Relaxed structures from a DFT study of N on O's site in Ta2O5 (C2/c)

They can include metastable forms and reference structures, such as a clean host or a free molecule. Learned potentials proposed many of the starting structures, and made any amorphous part.

A periodic cell (NO49Ta20, charge -1), relaxed in r2SCAN:
70
Lattice="6.4114 -7.3006 0.0282 -7.7548 -2.4335 5.341 -5.068 -7.3006 -5.3974" pbc="T T T"
Ta -0.698 -13.447 -4.129
N -5.407 -6.92 -4.073
Ta -3.625 -10.988 -3.968
Ta -3.706 -6.145 -3.955
O -1.809 -14.952 -3.365
O -1.798 -10.075 -3.388
O 2.124 -11.896 -2.808
O -4.311 -9.488 -2.83
O -7.178 -9.991 -2.584
O -0.767 -7.565 -2.553
O -0.757 -12.434 -2.549
O -3.29 -11.833 -2.017
O 3.131 -9.379 -1.983
O -3.272 -6.956 -2.015
Ta -1.436 -10.972 -1.454
Ta -7.847 -8.486 -1.464
O -6.084 -12.64 -1.373
Ta -1.443 -6.05 -1.448
Ta -4.321 -13.385 -1.257
Ta 2.106 -10.917 -1.255
O 0.331 -10.215 -1.342
Ta -4.289 -8.501 -1.288
O -6.075 -7.797 -1.33
O 0.333 -5.351 -1.339
Ta 2.11 -6.048 -1.238
O -2.453 -14.25 -0.691
O -8.869 -11.823 -0.731
O -2.463 -9.391 -0.699
O 3.942 -6.949 -0.676
O -2.462 -4.519 -0.692
O -4.98 -14.861 -0.162
O -4.97 -9.995 -0.155
O -4.969 -5.126 -0.163
O 1.44 -7.573 -0.139
O 1.429 -2.689 -0.125
O -7.874 -14.321 0.104
O -1.446 -11.89 0.138
O -7.85 -9.47 0.099
O -1.45 -7.03 0.125
O -1.45 -2.176 0.122
O -10.347 -10.085 0.629
O -3.957 -12.505 0.678
O -3.956 -7.64 0.671
O 2.408 -5.203 0.667
O -3.959 -2.776 0.672
Ta -8.537 -10.963 1.219
Ta -2.107 -8.539 1.234
Ta -8.538 -6.105 1.233
O -6.751 -11.672 1.311
O -0.333 -9.236 1.342
O -6.75 -6.798 1.315
O -0.346 -4.375 1.337
Ta -2.117 -3.669 1.252
Ta -4.98 -10.957 1.412
Ta 1.449 -8.52 1.439
Ta -4.976 -6.1 1.4
O -3.133 -10.07 1.992
O -9.499 -7.624 1.991
O -3.132 -5.208 1.988
O -5.647 -9.465 2.532
O -5.635 -4.607 2.533
O 0.751 -7.034 2.558
O -2.115 -7.561 2.806
O -8.524 -5.111 2.788
O -4.627 -6.955 3.343
O -4.625 -2.09 3.356
Ta -2.776 -10.92 3.941
Ta -2.783 -6.069 3.933
O -1 -10.218 3.991
Ta -5.641 -3.626 4.099

A periodic cell (NO49Ta20, charge +1), relaxed in r2SCAN:
70
Lattice="6.4114 -7.3006 0.0282 -7.7548 -2.4335 5.341 -5.068 -7.3006 -5.3974" pbc="T T T"
N 0.871 -13.335 -4.604
Ta -1.027 -13.444 -4.048
Ta -3.602 -6.037 -4.003
Ta -3.667 -10.899 -3.934
O -1.787 -15.045 -3.354
O -1.79 -10.096 -3.361
O -4.32 -9.409 -2.872
O 2.145 -11.873 -2.803
O -0.815 -12.465 -2.506
O -7.18 -10.035 -2.542
O -0.805 -7.58 -2.536
O -3.337 -6.937 -2.056
O -3.281 -11.785 -2.025
O 3.124 -9.387 -1.98
Ta -1.419 -10.915 -1.411
Ta -7.863 -8.531 -1.422
O -6.085 -7.786 -1.424
Ta -1.46 -6.073 -1.43
Ta -4.248 -13.339 -1.318
O -6.068 -12.704 -1.35
O 0.346 -10.21 -1.32
Ta -4.313 -8.471 -1.257
Ta 2.085 -6.1 -1.29
O 0.308 -5.37 -1.333
Ta 2.124 -10.934 -1.234
O -2.382 -14.218 -0.725
O -8.857 -11.934 -0.664
O -2.478 -9.391 -0.708
O 3.872 -6.986 -0.683
O -2.454 -4.521 -0.663
O -4.751 -14.856 -0.205
O -4.99 -10.007 -0.179
O 1.431 -7.558 -0.095
O -4.945 -5.142 -0.129
O 1.407 -2.711 -0.146
O -7.502 -14.612 0.121
O -7.887 -9.483 0.145
O -1.472 -7.046 0.133
O -1.436 -11.87 0.165
O -1.442 -2.147 0.174
O -10.417 -10.109 0.649
O -3.943 -12.503 0.655
O -3.966 -7.658 0.67
O 2.495 -5.131 0.664
O -3.954 -2.798 0.703
Ta -8.53 -10.998 1.248
Ta -2.137 -8.559 1.242
Ta -8.515 -6.082 1.226
O -6.758 -11.699 1.324
O -0.367 -9.293 1.328
O -6.741 -6.814 1.331
Ta -2.105 -3.668 1.269
Ta -4.977 -10.985 1.386
Ta 1.386 -8.588 1.436
Ta -4.981 -6.104 1.438
O -0.335 -4.391 1.375
O -3.164 -10.081 1.995
O -9.551 -7.629 1.952
O -3.071 -5.262 2.081
O -5.692 -9.478 2.489
O 0.805 -7.035 2.53
O -5.601 -4.613 2.548
O -2.088 -7.612 2.822
O -8.543 -5.132 2.8
O -4.598 -6.997 3.38
O -4.634 -2.097 3.372
Ta -2.75 -6.112 3.92
Ta -2.814 -10.933 3.952
O -1.014 -10.253 4.004
Ta -5.662 -3.634 4.121

A periodic cell (NO49Ta20, charge +1, atomic moments summing to 1.4 μB), relaxed in r2SCAN:
70
Lattice="6.4114 -7.3006 0.0282 -7.7548 -2.4335 5.341 -5.068 -7.3006 -5.3974" pbc="T T T"
Ta -0.989 -13.346 -4.12
N -5.405 -6.773 -4.061
Ta -3.681 -10.911 -3.951
Ta -3.411 -6.041 -3.966
O -1.806 -14.962 -3.382
O -1.791 -10.083 -3.383
O -4.315 -9.425 -2.853
O 2.099 -11.954 -2.834
O -7.187 -9.999 -2.579
O -0.764 -7.573 -2.552
O -0.804 -12.456 -2.54
O -3.284 -11.806 -2.026
O 3.133 -9.416 -2.006
O -3.253 -6.959 -2.005
Ta -7.856 -8.512 -1.456
O -6.072 -12.691 -1.352
Ta -1.443 -10.892 -1.441
O 0.346 -10.24 -1.372
O -6.076 -7.774 -1.406
Ta -1.42 -6.088 -1.389
Ta -4.28 -13.353 -1.302
Ta 2.121 -10.954 -1.27
Ta -4.306 -8.468 -1.258
Ta 2.096 -6.084 -1.299
O 0.337 -5.353 -1.344
O -2.449 -14.25 -0.698
O -8.872 -11.84 -0.716
O -2.451 -9.376 -0.698
O 3.923 -6.964 -0.677
O -2.453 -4.533 -0.7
O -4.931 -14.898 -0.182
O -4.957 -10.003 -0.179
O -4.96 -5.145 -0.167
O 1.435 -7.576 -0.141
O 1.425 -2.688 -0.138
O -7.846 -14.379 0.127
O -1.423 -11.87 0.13
O -7.852 -9.474 0.11
O -1.456 -2.159 0.145
O -1.42 -7.036 0.177
O -10.343 -10.092 0.639
O -3.939 -12.525 0.656
O -3.948 -7.649 0.67
O 2.388 -5.193 0.681
O -3.966 -2.794 0.656
Ta -8.494 -10.993 1.229
Ta -8.472 -6.052 1.204
O -6.732 -11.706 1.301
O -0.35 -9.273 1.345
Ta -2.12 -8.547 1.27
O -6.728 -6.812 1.305
Ta -2.133 -3.672 1.253
Ta -4.958 -10.985 1.384
Ta 1.414 -8.558 1.417
Ta -4.957 -6.093 1.412
O -0.356 -4.373 1.352
O -3.143 -10.085 1.99
O -9.476 -7.624 1.976
O -3.129 -5.221 2.009
O -5.665 -9.488 2.489
O 0.778 -7.041 2.542
O -5.646 -4.598 2.522
O -2.115 -7.585 2.837
O -8.505 -5.111 2.784
O -4.625 -6.971 3.357
O -4.626 -2.09 3.353
Ta -2.792 -10.934 3.94
Ta -2.781 -6.086 3.954
O -1.018 -10.217 4.075
Ta -5.642 -3.63 4.085

A periodic cell (NO49Ta20, charge +3), relaxed in r2SCAN:
70
Lattice="6.4114 -7.3006 0.0282 -7.7548 -2.4335 5.341 -5.068 -7.3006 -5.3974" pbc="T T T"
O -5.489 -8.188 -4.681
N -5.517 -7.091 -4.175
Ta -1.031 -13.305 -4.042
Ta -3.71 -10.917 -3.943
Ta -3.485 -6.036 -3.944
O -1.83 -14.951 -3.351
O -1.795 -10.114 -3.36
O 2.029 -11.976 -2.817
O -4.284 -9.455 -2.821
O -7.18 -9.977 -2.662
O -0.783 -7.571 -2.546
O -0.762 -12.481 -2.448
O -3.299 -11.846 -2.031
O 3.141 -9.41 -2.033
O -3.267 -6.943 -1.978
Ta -7.856 -8.527 -1.463
Ta -1.409 -6.037 -1.457
O -6.092 -12.723 -1.364
Ta -1.445 -10.882 -1.433
O -6.077 -7.779 -1.429
O 0.351 -5.361 -1.395
Ta -4.293 -13.386 -1.303
Ta 2.112 -10.96 -1.265
O 0.346 -10.24 -1.32
Ta 2.091 -6.136 -1.297
Ta -4.308 -8.469 -1.244
O -2.485 -14.283 -0.677
O -8.887 -11.899 -0.713
O -2.438 -9.356 -0.685
O 3.933 -7.04 -0.665
O -2.391 -4.433 -0.699
O -4.996 -14.933 -0.175
O -4.994 -10.019 -0.198
O 1.423 -7.592 -0.143
O -4.88 -5.117 -0.094
O 1.436 -2.716 -0.145
O -7.862 -9.513 0.089
O -7.788 -14.456 0.197
O -1.468 -11.853 0.169
O -1.403 -6.919 0.193
O -10.39 -10.104 0.637
O -3.801 -2.722 0.615
O -3.982 -12.546 0.664
O -3.95 -7.667 0.676
O 2.381 -5.224 0.677
Ta -8.582 -10.979 1.222
Ta -2.044 -8.416 1.189
Ta -8.522 -6.028 1.19
O -0.417 -4.256 1.248
O -6.82 -11.763 1.267
Ta -5.099 -11.036 1.322
O -0.334 -9.269 1.306
O -6.786 -6.855 1.259
Ta -2.278 -3.856 1.326
Ta 1.425 -8.551 1.434
Ta -5.042 -6.175 1.431
O -3.117 -10.07 1.906
O -9.538 -7.648 1.964
O -3.131 -5.314 2.083
O -5.647 -9.533 2.476
O 0.748 -7.06 2.528
O -5.635 -4.65 2.511
O -2.126 -7.636 2.858
O -8.565 -5.196 2.857
O -4.626 -2.134 3.335
O -4.627 -7.016 3.359
Ta -2.849 -10.78 3.594
O -1.04 -10.298 3.898
Ta -2.783 -6.166 4.033
Ta -5.644 -3.673 4.072

A periodic cell (NO49Ta20, charge +3, atomic moments summing to 1.5 μB), relaxed in r2SCAN:
70
Lattice="6.4114 -7.3006 0.0282 -7.7548 -2.4335 5.341 -5.068 -7.3006 -5.3974" pbc="T T T"
N -5.493 -7.207 -4.177
Ta -1.012 -13.315 -4.088
Ta -3.514 -6.051 -3.953
Ta -3.707 -10.905 -3.934
O -1.818 -14.949 -3.353
O -1.797 -10.104 -3.36
O 2.019 -11.988 -2.815
O -4.279 -9.457 -2.805
O -7.194 -9.997 -2.637
O -0.778 -12.473 -2.496
O -0.779 -7.566 -2.548
O -3.294 -11.838 -2.025
O 3.147 -9.404 -2.032
O -3.271 -6.943 -1.984
Ta -7.849 -8.519 -1.463
Ta -1.419 -6.038 -1.466
O -6.091 -12.711 -1.374
Ta -1.445 -10.889 -1.44
O -6.078 -7.789 -1.38
O 0.345 -5.353 -1.398
Ta -4.295 -13.38 -1.303
Ta 2.12 -10.951 -1.271
O 0.349 -10.249 -1.328
Ta 2.084 -6.128 -1.309
Ta -4.305 -8.473 -1.229
O -2.478 -14.276 -0.68
O -8.889 -11.898 -0.712
O -2.43 -9.358 -0.682
O 3.938 -7.026 -0.682
O -2.392 -4.433 -0.703
O -4.983 -14.909 -0.17
O -4.98 -10.024 -0.187
O 1.436 -7.578 -0.144
O -4.883 -5.11 -0.093
O 1.409 -2.681 -0.125
O -7.871 -9.511 0.091
O -7.768 -14.445 0.188
O -1.459 -11.866 0.16
O -1.401 -6.916 0.181
O -10.392 -10.101 0.636
O -3.793 -2.717 0.615
O -3.976 -12.54 0.663
O -3.943 -7.663 0.679
O 2.409 -5.216 0.697
O -0.666 -1.033 0.799
Ta -8.574 -10.976 1.221
Ta -2.034 -8.414 1.185
Ta -8.525 -6.035 1.183
O -6.813 -11.761 1.271
Ta -5.087 -11.039 1.335
O -0.322 -9.261 1.294
O -6.789 -6.855 1.271
O -0.412 -4.254 1.256
Ta -2.273 -3.852 1.331
Ta 1.436 -8.54 1.434
Ta -5.04 -6.169 1.425
O -3.103 -10.066 1.914
O -9.569 -7.658 1.937
O -3.132 -5.314 2.074
O -5.65 -9.522 2.469
O 0.755 -7.052 2.525
O -5.634 -4.656 2.518
O -2.117 -7.628 2.851
O -8.562 -5.189 2.852
O -4.629 -2.126 3.328
O -4.624 -7.013 3.364
Ta -2.806 -10.769 3.6
O -1.013 -10.26 3.891
Ta -2.78 -6.16 4.023
Ta -5.633 -3.661 4.067

A periodic cell (NO49Ta20, atomic moments summing to 0.7 μB), relaxed in r2SCAN:
70
Lattice="6.4114 -7.3006 0.0282 -7.7548 -2.4335 5.341 -5.068 -7.3006 -5.3974" pbc="T T T"
Ta -0.818 -13.397 -4.118
Ta -3.639 -10.962 -3.968
N -5.407 -6.874 -4.045
Ta -3.585 -6.091 -3.966
O -1.827 -14.949 -3.37
O -1.789 -10.082 -3.386
O 2.131 -11.914 -2.81
O -4.3 -9.48 -2.828
O -7.184 -9.993 -2.585
O -0.764 -7.568 -2.552
O -0.777 -12.453 -2.545
O -3.275 -11.828 -2.022
O 3.131 -9.391 -1.992
O -3.269 -6.96 -2.016
Ta -7.854 -8.499 -1.464
O -6.078 -12.665 -1.358
Ta -1.446 -10.926 -1.435
O 0.335 -10.233 -1.36
O -6.076 -7.778 -1.391
Ta -1.436 -6.067 -1.427
Ta -4.299 -13.362 -1.284
Ta 2.114 -10.928 -1.251
Ta -4.302 -8.49 -1.277
Ta 2.104 -6.061 -1.257
O 0.334 -5.353 -1.342
O -2.46 -14.253 -0.692
O -8.875 -11.82 -0.729
O -2.456 -9.384 -0.697
O 3.943 -6.955 -0.668
O -2.459 -4.526 -0.693
O -4.957 -14.888 -0.177
O -4.967 -9.995 -0.162
O -4.97 -5.134 -0.166
O 1.435 -7.574 -0.141
O 1.43 -2.689 -0.132
O -7.886 -14.331 0.104
O -1.44 -11.888 0.131
O -7.843 -9.467 0.102
O -1.441 -7.032 0.143
O -1.457 -2.176 0.124
O -10.335 -10.081 0.634
O -3.953 -12.515 0.668
O -3.958 -7.642 0.668
O 2.412 -5.205 0.674
O -3.964 -2.782 0.666
Ta -8.519 -10.972 1.223
Ta -8.521 -6.094 1.222
O -6.743 -11.682 1.305
Ta -2.114 -8.537 1.254
O -6.747 -6.804 1.307
O -0.345 -4.375 1.346
Ta -2.119 -3.672 1.251
Ta -4.973 -10.966 1.404
O -0.345 -9.25 1.35
Ta 1.432 -8.533 1.431
Ta -4.974 -6.097 1.404
O -3.136 -10.074 1.991
O -9.504 -7.628 1.984
O -3.136 -5.21 1.991
O -5.65 -9.473 2.52
O -5.648 -4.598 2.529
O 0.748 -7.035 2.552
O -2.118 -7.565 2.82
O -8.511 -5.109 2.782
O -4.63 -6.958 3.346
O -4.627 -2.087 3.355
Ta -2.783 -10.931 3.936
Ta -2.789 -6.067 3.936
O -1.013 -10.206 4.068
Ta -5.642 -3.625 4.093

A periodic cell (NO49Ta20, charge +2, atomic moments summing to 0.7 μB), relaxed in r2SCAN:
70
Lattice="6.4114 -7.3006 0.0282 -7.7548 -2.4335 5.341 -5.068 -7.3006 -5.3974" pbc="T T T"
Ta -0.925 -13.328 -4.096
Ta -3.657 -10.91 -3.957
Ta -3.285 -6.156 -4.041
N 1.164 -13.248 -3.488
O -1.748 -14.986 -3.402
O -1.788 -10.086 -3.383
O 1.742 -12.192 -2.901
O -4.319 -9.401 -2.903
O -7.198 -10.029 -2.598
O -0.769 -7.556 -2.611
O -0.988 -12.463 -2.483
O -3.348 -11.763 -1.994
O 3.116 -9.526 -2.043
O -3.233 -6.976 -2.024
Ta -7.845 -8.517 -1.468
O -6.077 -12.696 -1.367
Ta -1.469 -10.893 -1.428
O 0.342 -10.254 -1.387
O -6.071 -7.792 -1.408
Ta -1.411 -6.112 -1.391
Ta -4.291 -13.328 -1.274
Ta -4.3 -8.485 -1.282
Ta 2.117 -6.104 -1.267
O 0.355 -5.387 -1.338
Ta 2.094 -10.922 -1.111
O -8.869 -11.849 -0.75
O -2.434 -14.262 -0.697
O -2.467 -9.371 -0.701
O -2.485 -4.571 -0.718
O 3.979 -6.98 -0.631
O -4.907 -14.925 -0.192
O -4.959 -10.015 -0.185
O -4.987 -5.222 -0.216
O 1.445 -2.75 -0.18
O 1.463 -7.593 -0.131
O -7.885 -14.348 0.105
O -7.853 -9.503 0.09
O -1.492 -2.201 0.139
O -1.429 -11.842 0.167
O -1.409 -7.059 0.171
O -3.94 -12.54 0.647
O -10.335 -10.189 0.588
O -4.025 -2.838 0.605
O -3.941 -7.678 0.661
O 2.44 -5.208 0.724
Ta -8.45 -11.036 1.201
Ta -8.457 -6.043 1.192
O -6.707 -11.754 1.297
Ta -2.113 -8.57 1.265
O -6.741 -6.858 1.299
O -0.331 -4.408 1.349
Ta -2.087 -3.719 1.255
Ta -4.95 -10.985 1.383
O -0.335 -9.276 1.35
Ta -4.966 -6.153 1.392
Ta 1.403 -8.501 1.472
O -3.136 -10.113 2.004
O -9.548 -7.574 1.999
O -3.142 -5.246 1.972
O -5.641 -9.525 2.526
O 0.79 -7.016 2.539
O -5.658 -4.623 2.458
O -2.106 -7.605 2.828
O -8.485 -5.134 2.793
O -4.625 -6.992 3.335
O -4.627 -2.113 3.33
Ta -2.772 -10.961 3.938
Ta -2.787 -6.1 3.916
Ta -5.631 -3.692 4.031
O -1.011 -10.258 4.121

A periodic cell (NO49Ta20, charge +5), relaxed in r2SCAN:
70
Lattice="6.4114 -7.3006 0.0282 -7.7548 -2.4335 5.341 -5.068 -7.3006 -5.3974" pbc="T T T"
Ta -1.028 -13.248 -4.2
Ta -3.705 -10.831 -3.925
O -1.785 -10.13 -3.419
O -1.749 -14.976 -3.343
O -4.327 -9.346 -2.918
N -4.439 -6.122 -2.787
O 2.024 -12.171 -2.718
O -1.009 -7.549 -2.637
O -0.768 -12.502 -2.53
O -7.193 -10.088 -2.527
O -3.281 -11.757 -2.04
O 3.102 -9.468 -2.022
O -3.586 -6.721 -1.997
O -9.829 -9.3 -1.836
Ta -7.673 -8.521 -1.633
Ta -1.404 -10.946 -1.499
Ta -1.418 -6.042 -1.456
O -6.174 -12.556 -1.427
O 0.372 -10.236 -1.427
Ta -4.428 -13.19 -1.308
O -6.015 -7.772 -1.331
Ta 2.071 -6.117 -1.319
O 0.319 -5.367 -1.341
Ta -4.327 -8.727 -1.134
Ta 2.107 -10.839 -0.979
O -2.467 -9.397 -0.75
O -2.509 -14.332 -0.656
O -8.893 -11.869 -0.731
O -2.457 -4.499 -0.669
O 3.918 -6.968 -0.637
O -5.078 -14.786 -0.301
O -5.074 -10.148 -0.214
O -4.975 -5.176 -0.201
O 1.391 -2.835 -0.236
O 1.436 -7.57 -0.111
O -7.774 -14.412 0.121
O -1.407 -11.825 0.135
O -8.092 -9.361 0.103
O -1.509 -7.059 0.06
O -1.49 -2.172 0.202
Ta -10.055 -8.454 0.256
O -3.941 -12.513 0.624
O -10.452 -10.264 0.592
O -3.971 -7.717 0.621
O 2.414 -5.202 0.731
O -4.011 -2.782 0.728
Ta -8.518 -11.064 1.181
Ta -8.428 -5.937 1.241
Ta -2.066 -3.768 1.244
O -6.756 -11.713 1.309
O -0.342 -9.257 1.347
Ta -2.116 -8.569 1.253
O -6.75 -6.825 1.307
Ta -4.971 -6.153 1.378
O -0.323 -4.438 1.395
Ta -4.97 -11.053 1.487
Ta 1.353 -8.433 1.511
O -9.512 -7.57 1.886
O -3.171 -10.095 1.992
O -3.14 -5.259 1.974
O -5.641 -4.597 2.404
O -5.714 -9.5 2.47
O 0.772 -6.932 2.534
O -2.106 -7.582 2.8
O -8.508 -5.129 2.867
O -4.641 -6.997 3.342
Ta -2.817 -6.126 3.911
Ta -2.781 -10.934 3.994
Ta -5.714 -3.789 4.037
O -1.035 -10.248 4.087

A periodic cell (NO49Ta20, charge +4, atomic moments summing to 0.8 μB), relaxed in r2SCAN:
70
Lattice="6.4114 -7.3006 0.0282 -7.7548 -2.4335 5.341 -5.068 -7.3006 -5.3974" pbc="T T T"
Ta -1.065 -13.251 -4.178
Ta -3.746 -10.839 -3.931
O -1.808 -10.13 -3.424
O -1.779 -14.97 -3.324
N -3.939 -6.045 -3.073
O -4.341 -9.344 -2.912
O 2.098 -12.143 -2.723
O -0.95 -7.554 -2.637
O -0.768 -12.493 -2.531
O -7.237 -10.089 -2.508
O -3.292 -11.776 -2.045
O 3.108 -9.457 -2.029
O -3.448 -6.756 -1.964
Ta -7.78 -8.546 -1.596
Ta -1.441 -10.913 -1.504
O 0.353 -10.232 -1.458
O -6.152 -12.596 -1.409
O -6.086 -7.778 -1.359
Ta -1.404 -6.065 -1.412
Ta -4.401 -13.252 -1.317
Ta 2.073 -6.126 -1.323
O 0.337 -5.362 -1.314
Ta -4.345 -8.586 -1.188
Ta 2.086 -10.901 -1.103
O -2.478 -9.382 -0.758
O -8.888 -11.877 -0.737
O -2.449 -4.519 -0.662
O -2.597 -14.364 -0.573
O 3.914 -6.964 -0.627
O -5.105 -14.826 -0.307
O -5.032 -10.059 -0.209
O -4.99 -5.17 -0.178
O 1.381 -2.834 -0.23
O 1.438 -7.583 -0.117
O -7.795 -14.421 0.135
O -1.402 -11.818 0.115
O -8.19 -9.337 0.147
O -1.466 -7.075 0.108
O -1.497 -2.153 0.212
Ta -10.179 -8.449 0.499
O -3.942 -12.509 0.628
O -10.462 -10.316 0.582
O -3.957 -7.691 0.63
O 2.382 -5.202 0.744
O -4.013 -2.807 0.67
Ta -8.525 -11.075 1.185
Ta -8.404 -5.921 1.24
Ta -2.126 -3.738 1.235
O -6.753 -11.702 1.264
O -0.359 -9.287 1.333
Ta -2.129 -8.575 1.257
O -6.739 -6.828 1.301
Ta -4.966 -11.025 1.426
Ta -4.963 -6.14 1.392
O -0.371 -4.413 1.395
Ta 1.351 -8.497 1.479
O -3.181 -10.091 1.994
O -9.405 -7.514 1.993
O -3.148 -5.256 1.993
O -5.665 -4.61 2.421
O -5.721 -9.504 2.467
O 0.771 -6.977 2.524
O -2.111 -7.592 2.806
O -8.481 -5.096 2.859
O -4.636 -7.006 3.357
O -4.754 -2.049 3.484
Ta -2.809 -6.13 3.929
Ta -2.811 -10.939 3.99
Ta -5.727 -3.76 4.037
O -1.053 -10.243 4.088

A periodic cell (NO49Ta20, charge -1), relaxed in r2SCAN:
70
Lattice="6.4114 -7.3006 0.0282 -7.7548 -2.4335 5.341 -5.068 -7.3006 -5.3974" pbc="T T T"
Ta -0.764 -13.407 -4.123
O -5.399 -6.81 -4.05
Ta -3.631 -10.969 -3.955
Ta -3.628 -6.083 -3.959
O -1.78 -14.946 -3.376
O -1.787 -10.079 -3.382
O 2.134 -11.87 -2.868
O -4.29 -9.473 -2.829
O -0.768 -12.428 -2.559
O -7.189 -10.006 -2.589
O -0.761 -7.558 -2.56
O -3.28 -11.822 -2.016
O 3.166 -9.359 -2.011
O -3.274 -6.955 -2.022
Ta -7.854 -8.507 -1.467
O -6.073 -12.666 -1.369
Ta -1.429 -10.927 -1.435
O 0.317 -10.167 -1.371
O -6.077 -7.81 -1.382
Ta -1.438 -6.055 -1.435
Ta -4.3 -13.362 -1.275
Ta -4.296 -8.494 -1.258
Ta 2.122 -6.054 -1.254
O 0.341 -5.355 -1.338
Ta 2.048 -10.999 -1.22
O -2.45 -14.256 -0.702
O -8.861 -11.82 -0.722
O -2.443 -9.384 -0.705
O 3.961 -6.957 -0.657
O -2.424 -4.503 -0.708
O -4.955 -14.887 -0.185
N -5.007 -5.173 -0.232
O -4.948 -10.001 -0.148
O 1.448 -7.561 -0.131
O 1.445 -2.699 -0.124
O -7.836 -14.329 0.122
O -1.45 -11.894 0.133
O -7.852 -9.468 0.104
O -1.435 -7.026 0.13
O -1.424 -2.162 0.146
O -10.362 -10.082 0.642
O -3.957 -12.521 0.66
O -3.931 -7.667 0.67
O 2.459 -5.213 0.713
O -3.942 -2.759 0.657
Ta -8.531 -10.969 1.223
Ta -8.501 -6.113 1.218
Ta -2.119 -3.678 1.238
O -6.746 -11.667 1.305
O -0.327 -9.244 1.333
Ta -2.111 -8.534 1.254
O -6.758 -6.834 1.317
O -0.338 -4.376 1.347
Ta -4.966 -10.986 1.428
Ta 1.442 -8.531 1.43
Ta -4.967 -6.081 1.354
O -3.113 -10.072 1.977
O -9.531 -7.651 1.954
O -3.122 -5.216 1.99
O -5.634 -9.457 2.522
O 0.779 -7.029 2.549
O -5.633 -4.614 2.54
O -2.097 -7.561 2.817
O -8.501 -5.138 2.784
O -4.597 -6.97 3.421
O -4.626 -2.087 3.351
Ta -2.811 -10.962 3.929
Ta -2.797 -6.069 3.942
O -1.014 -10.233 4.009
Ta -5.659 -3.627 4.086

A periodic cell (NO49Ta20, charge +1), relaxed in r2SCAN:
70
Lattice="6.4114 -7.3006 0.0282 -7.7548 -2.4335 5.341 -5.068 -7.3006 -5.3974" pbc="T T T"
Ta -0.79 -13.406 -4.106
O -5.422 -6.814 -4.066
Ta -3.68 -10.966 -4
Ta -3.655 -6.105 -3.969
O -1.798 -14.945 -3.367
O -1.815 -10.091 -3.408
O 2.079 -11.858 -2.886
O -4.321 -9.477 -2.855
O -0.783 -12.446 -2.536
O -7.16 -9.982 -2.526
O -0.765 -7.659 -2.539
O -3.291 -6.978 -2.06
O -3.319 -11.825 -2.043
O 3.147 -9.38 -2.012
Ta -1.542 -10.955 -1.453
Ta -1.407 -6.223 -1.517
Ta 2.004 -10.82 -1.362
Ta -7.872 -8.47 -1.427
O -6.089 -7.774 -1.369
O 0.303 -5.357 -1.384
Ta -4.315 -13.38 -1.272
O -6.075 -12.643 -1.336
O 0.243 -10.217 -1.315
Ta -4.324 -8.499 -1.287
Ta 2.089 -6.066 -1.25
O -2.469 -14.24 -0.684
O -8.871 -11.832 -0.725
O -2.491 -9.388 -0.705
O 3.94 -6.961 -0.671
O -2.848 -4.792 -0.513
O -4.968 -14.885 -0.18
O -5.001 -10.017 -0.197
O 1.418 -7.564 -0.156
N -4.255 -5.18 -0.235
O 1.436 -2.703 -0.173
O -7.88 -14.336 0.127
O -1.499 -11.865 0.14
O -7.864 -9.453 0.135
O -1.443 -7.064 0.125
O -1.481 -2.257 0.061
O -10.367 -10.076 0.63
O -3.952 -12.513 0.677
O -3.952 -7.72 0.692
O 2.431 -5.211 0.679
O -3.958 -2.735 0.655
Ta -8.537 -11.033 1.15
Ta -2.112 -8.557 1.246
O -6.684 -6.666 1.164
Ta -8.528 -6.084 1.233
O -6.755 -11.689 1.335
O -0.334 -9.256 1.346
O -0.388 -4.362 1.288
Ta -2.16 -3.615 1.32
Ta -4.976 -10.951 1.38
Ta 1.428 -8.522 1.431
Ta -4.885 -6.114 1.426
O -3.135 -10.104 1.986
O -9.545 -7.631 2.007
O -3.081 -5.2 2.076
O -5.644 -9.463 2.517
O 0.756 -7.021 2.546
O -5.608 -4.565 2.469
O -2.103 -7.591 2.827
O -8.498 -5.13 2.795
O -4.621 -6.949 3.299
O -4.619 -2.079 3.353
Ta -2.783 -10.915 3.926
Ta -2.749 -6.098 3.939
O -1.011 -10.216 4.026
Ta -5.65 -3.627 4.06

A periodic cell (NO49Ta20, charge +3), relaxed in r2SCAN:
70
Lattice="6.4114 -7.3006 0.0282 -7.7548 -2.4335 5.341 -5.068 -7.3006 -5.3974" pbc="T T T"
Ta -0.795 -13.389 -4.152
O -5.433 -6.839 -4.113
Ta -3.737 -11.02 -4.015
Ta -3.693 -6.145 -3.955
O -1.744 -10.031 -3.467
O -1.801 -14.955 -3.39
O -4.279 -9.502 -2.871
O 2.046 -11.997 -2.724
O -0.78 -12.44 -2.553
O -7.187 -9.999 -2.597
O -0.774 -7.556 -2.551
O -3.234 -11.792 -2.051
O 3.137 -9.405 -2.058
O -3.268 -6.996 -2.044
Ta -1.431 -10.75 -1.763
O 0.33 -10.133 -1.476
Ta -7.806 -8.447 -1.541
O -6.04 -7.747 -1.423
Ta -1.468 -6.12 -1.385
Ta -4.234 -13.338 -1.263
O -6.016 -12.624 -1.33
Ta 2.127 -10.831 -1.302
Ta -4.298 -8.524 -1.307
O 0.296 -5.383 -1.303
Ta 2.04 -6.181 -1.184
O -2.346 -14.149 -0.687
O -8.84 -11.788 -0.726
O -2.427 -9.46 -0.659
O 3.934 -6.979 -0.661
O -2.671 -4.64 -0.644
O -4.975 -9.981 -0.193
O 1.436 -2.716 -0.152
O -4.886 -14.784 -0.075
O 1.405 -7.656 -0.121
O -0.516 -12.03 0.004
N -5.713 -4.897 0.011
O -7.85 -14.317 0.127
O -7.816 -9.354 0.1
O -1.523 -2.252 0.063
O -1.428 -7.07 0.176
O -3.735 -12.402 0.62
O -10.352 -10.059 0.631
O -3.973 -7.596 0.628
O 2.426 -5.242 0.702
O -4.056 -2.867 0.667
Ta -8.445 -10.828 1.139
Ta -2.189 -3.69 1.243
O -6.715 -11.653 1.261
Ta -2.107 -8.539 1.286
Ta -8.57 -6.241 1.286
O -0.411 -4.425 1.295
Ta -4.951 -10.928 1.382
O -0.36 -9.296 1.398
O -6.745 -6.877 1.386
Ta 1.395 -8.569 1.508
Ta -4.974 -6.287 1.689
O -3.143 -10.053 2.016
O -9.559 -7.63 2.041
O -3.184 -5.246 2.015
O -5.644 -9.47 2.513
O -5.634 -4.602 2.529
O 0.773 -7.035 2.581
O -8.471 -5.065 2.702
O -2.143 -7.544 2.841
O -4.679 -6.987 3.446
O -4.611 -2.075 3.367
Ta -2.74 -10.915 3.925
Ta -2.7 -6.023 3.979
O -0.993 -10.211 4.074
Ta -5.627 -3.641 4.112
